Relaxed structures: CuCdAlS3

Films of CuCdAlS3 with (010) faces were cut to different thicknesses. Each has the bulk's composition, and bare surfaces. Indices refer to the conventional cell of the ordered crystal (Cm). The in-plane lattice was held at the bulk's, and all atoms relaxed.

CuCdAlS3 (Cm), relaxed in HSE06:
{"group": "Cm", "cell": {"a": 12.873, "b": 3.85, "c": 5.559, "beta": 115.4}, "sites": [["Al", "2a", 0.1568, 0.5, 0.6295], ["Cd", "2a", 0.33, 0, 0.3147], ["Cu", "2a", 0.4991, 0.5, 0.9973], ["S", "2a", 0.0071, 0.5, 0.2338], ["S", "2a", 0.1509, 0, 0.8605], ["S", "2a", 0.3259, 0.5, 0.604]]}

The (010) surface of CuCdAlS3 (Cm), 3.8 Å film, relaxed in HSE06:
12
Lattice="11.6295 0.0015 0 -0.0181 5.5592 0 0 0 14.9095" pbc="T T F"
S 11.5 1.502 6.1
S 7.804 1.707 6.447
S 4.116 1.388 6.537
Al 9.775 2.464 7.033
Cd 1.922 2.413 7.107
Cu 5.9 2.594 7.34
Cu 0.076 5.373 7.569
Cd 7.727 5.194 7.803
Al 3.951 5.243 7.877
S 9.921 4.168 8.372
S 1.981 4.486 8.462
S 5.676 4.281 8.81

The (010) surface of CuCdAlS3 (Cm), 3.8 Å film, relaxed in PBEsol:
12
Lattice="11.494 -0.0003 0 -0.0187 5.4782 0 0 0 14.9095" pbc="T T F"
S 11.366 1.46 6.004
S 7.661 1.68 6.48
S 4.115 1.412 6.573
Al 9.67 2.405 7.031
Cd 1.877 2.323 7.12
Cu 5.849 2.607 7.399
Cu 0.093 5.346 7.51
Cd 7.615 5.062 7.789
Al 3.913 5.145 7.878
S 9.852 4.151 8.336
S 1.904 4.419 8.43
S 5.609 4.199 8.905

The (010) surface of CuCdAlS3 (Cm), 3.8 Å film, relaxed in r2SCAN:
12
Lattice="11.5794 -0.0016 0 -0.0195 5.5295 0 0 0 14.9095" pbc="T T F"
S 11.44 1.475 6.035
S 7.739 1.703 6.458
S 4.13 1.404 6.595
Al 9.734 2.438 7.008
Cd 1.888 2.356 7.135
Cu 5.905 2.616 7.383
Cu 0.106 5.382 7.526
Cd 7.668 5.12 7.774
Al 3.935 5.204 7.902
S 9.91 4.168 8.314
S 1.939 4.469 8.452
S 5.641 4.241 8.874

The (010) surface of CuCdAlS3 (Cm), 5.7 Å film, relaxed in HSE06:
18
Lattice="11.6295 0.0015 0 -0.0181 5.5592 0 0 0 16.8191" pbc="T T F"
S 11.552 1.356 6.274
S 7.864 1.503 6.257
S 4.043 1.188 6.465
Cd 2.058 2.576 6.775
Al 9.734 2.384 6.868
Cu 5.894 2.416 6.976
Al 3.975 0.054 8.41
Cd 7.65 0.138 8.41
Cu 0.057 0.485 8.41
S 9.831 4.024 8.41
S 5.696 4.164 8.41
S 1.923 4.495 8.41
Cu 5.894 2.416 9.843
Al 9.734 2.384 9.951
Cd 2.058 2.576 10.044
S 4.043 1.188 10.354
S 11.552 1.356 10.545
S 7.864 1.503 10.562

The (010) surface of CuCdAlS3 (Cm), 5.7 Å film, relaxed in PBEsol:
18
Lattice="11.494 -0.0003 0 -0.0187 5.4782 0 0 0 16.8191" pbc="T T F"
S 7.752 1.495 6.243
S 11.429 1.282 6.286
S 4.021 1.185 6.452
Cd 2.026 2.525 6.839
Al 9.631 2.353 6.915
Cu 5.845 2.325 7.041
Al 3.942 0.063 8.41
Cd 7.55 0.181 8.41
Cu 11.463 0.487 8.41
S 5.65 4.068 8.41
S 9.746 4.057 8.41
S 1.851 4.475 8.41
Cu 5.845 2.325 9.778
Al 9.631 2.353 9.904
Cd 2.026 2.525 9.98
S 4.021 1.185 10.367
S 11.429 1.282 10.533
S 7.752 1.495 10.576

The (010) surface of CuCdAlS3 (Cm), 5.7 Å film, relaxed in r2SCAN:
18
Lattice="11.5794 -0.0016 0 -0.0195 5.5295 0 0 0 16.8191" pbc="T T F"
S 7.822 1.507 6.246
S 11.505 1.322 6.275
S 4.047 1.184 6.465
Cd 2.054 2.563 6.802
Al 9.698 2.368 6.891
Cu 5.891 2.356 7.024
Al 3.958 0.046 8.41
Cd 7.592 0.151 8.41
Cu 0.011 0.54 8.41
S 9.794 4.034 8.41
S 5.663 4.106 8.41
S 1.879 4.508 8.41
Cu 5.891 2.356 9.795
Al 9.698 2.368 9.928
Cd 2.054 2.563 10.017
S 4.047 1.184 10.354
S 11.505 1.322 10.544
S 7.822 1.507 10.573

The (010) surface of CuCdAlS3 (Cm), 7.6 Å film, relaxed in HSE06:
24
Lattice="11.6295 0.0015 0 -0.0181 5.5592 0 0 0 18.7286" pbc="T T F"
S 11.516 1.349 6.182
S 7.883 1.573 6.263
S 4.091 1.202 6.463
Cd 2.003 2.432 6.851
Cu 5.92 2.428 7.026
Al 9.771 2.358 6.991
Cu 0.014 0.195 8.197
Cd 7.708 0.059 8.251
Al 3.96 5.524 8.29
S 1.979 4.407 8.375
S 9.837 4.04 8.468
S 5.703 4.128 8.507
S 11.527 1.35 10.221
S 4.031 1.259 10.26
S 7.803 1.628 10.353
Al 9.783 2.745 10.439
Cd 1.884 2.838 10.478
Cu 5.82 2.975 10.532
Al 3.948 5.137 11.737
Cu 0.096 5.207 11.702
Cd 7.809 5.213 11.878
S 9.896 3.983 12.266
S 5.693 4.128 12.546
S 2.059 4.352 12.466

The (010) surface of CuCdAlS3 (Cm), 7.6 Å film, relaxed in PBEsol:
24
Lattice="11.494 -0.0003 0 -0.0187 5.4782 0 0 0 18.7286" pbc="T T F"
S 11.405 1.28 6.158
S 7.772 1.526 6.302
S 4.076 1.217 6.438
Cd 1.977 2.387 6.901
Cu 5.874 2.344 7.1
Al 9.683 2.258 7.085
Cu 11.455 0.251 8.181
Cd 7.607 0.071 8.316
Al 3.92 5.473 8.282
S 1.903 4.396 8.351
S 5.635 4.024 8.528
S 9.75 4.026 8.484
S 4.012 1.287 10.245
S 11.391 1.285 10.201
S 7.659 1.657 10.378
Al 9.676 2.733 10.446
Cd 1.85 2.81 10.413
Cu 5.698 2.99 10.548
Al 3.926 4.997 11.644
Cu 0.117 5.084 11.628
Cd 7.715 5.126 11.827
S 9.813 3.956 12.29
S 2.016 4.265 12.426
S 5.649 4.019 12.571

The (010) surface of CuCdAlS3 (Cm), 7.6 Å film, relaxed in r2SCAN:
24
Lattice="11.5794 -0.0016 0 -0.0195 5.5295 0 0 0 18.7286" pbc="T T F"
S 11.472 1.307 6.164
S 7.832 1.569 6.265
S 4.101 1.206 6.469
Cd 1.993 2.406 6.88
Al 9.738 2.321 7.002
Cu 5.912 2.388 7.071
Cu 11.569 0.24 8.188
Cd 7.666 0.065 8.268
Al 3.944 5.5 8.298
S 1.942 4.414 8.364
S 9.811 4.026 8.46
S 5.672 4.076 8.517
S 11.472 1.311 10.212
S 4.031 1.262 10.268
S 7.741 1.649 10.365
Al 9.743 2.735 10.431
Cd 1.867 2.83 10.461
Cu 5.77 3.006 10.541
Al 3.939 5.086 11.726
Cu 0.113 5.153 11.657
Cd 7.773 5.17 11.849
S 9.881 3.97 12.26
S 2.033 4.334 12.463
S 5.672 4.072 12.564
